Relaxed surfaces of CaTlSi5Al3O16 (P-1)

Miller indices refer to the conventional cell with roughly a = 10.4 Å, b = 5.2 Å, c = 15.4 Å, alpha = 89.8°, beta = 90.1°, gamma = 120.0°. A slab's termination, or an adsorbate's site, needn't be the most stable one. Unless it was free, the lattice is the bulk crystal's, which may come from another functional.

A (001) slab with H2O added as an adsorbate (Al6Ca2H2O33Si10Tl2), relaxed in r2SCAN+rVV10 with the first 41 atoms held:
55
Lattice="5.1784 0 0 0.0001 8.984 0 0 0 30.3175" pbc="T T F"
Tl 1.208 6.525 6.552
O 4.991 4.116 7.986
O 2.277 4.829 8.043
O 4.236 6.799 8.008
O 5.086 0.281 8.113
O 1.683 2.23 8.135
O 2.458 8.713 8.122
Si 1.231 3.727 8.615
Si 1.339 0.77 8.693
Al 3.852 5.207 8.671
Si 3.937 8.247 8.655
O 1.239 3.733 10.211
O 3.93 8.236 10.237
O 1.325 0.725 10.314
O 3.865 5.268 10.389
Si 1.308 0.752 11.925
Al 1.28 3.756 11.894
Al 3.898 8.221 11.925
Si 3.873 5.24 11.965
O 4.965 0.542 12.499
O 1.886 2.179 12.477
O 4.823 4.024 12.545
O 2.345 5.023 12.547
O 2.246 8.522 12.507
O 4.449 6.666 12.575
Ca 3.88 2.27 13.896
Ca 1.298 6.714 13.922
O 0.729 2.318 15.242
O 2.933 0.462 15.311
O 2.834 3.961 15.27
O 0.356 4.96 15.273
O 3.292 6.805 15.34
O 0.214 8.442 15.318
Al 1.28 0.763 15.893
Si 1.306 3.744 15.852
Al 3.898 5.228 15.923
Si 3.87 8.232 15.892
O 1.314 3.716 17.428
O 3.853 8.259 17.503
O 1.249 0.748 17.581
O 3.94 5.251 17.607
Al 1.381 3.769 19.144
Si 3.823 8.218 19.126
Si 1.224 0.75 19.165
Si 3.976 5.261 19.197
O 2.682 0.237 19.698
O 3.517 6.748 19.694
O 0.064 8.729 19.71
O 0.945 2.202 19.812
O 2.959 4.145 19.789
O 0.263 4.936 19.785
Tl 3.937 2.398 21.411
H 0.385 4.844 21.52
O 0.323 4.451 22.421
H 5.11 5.136 22.969
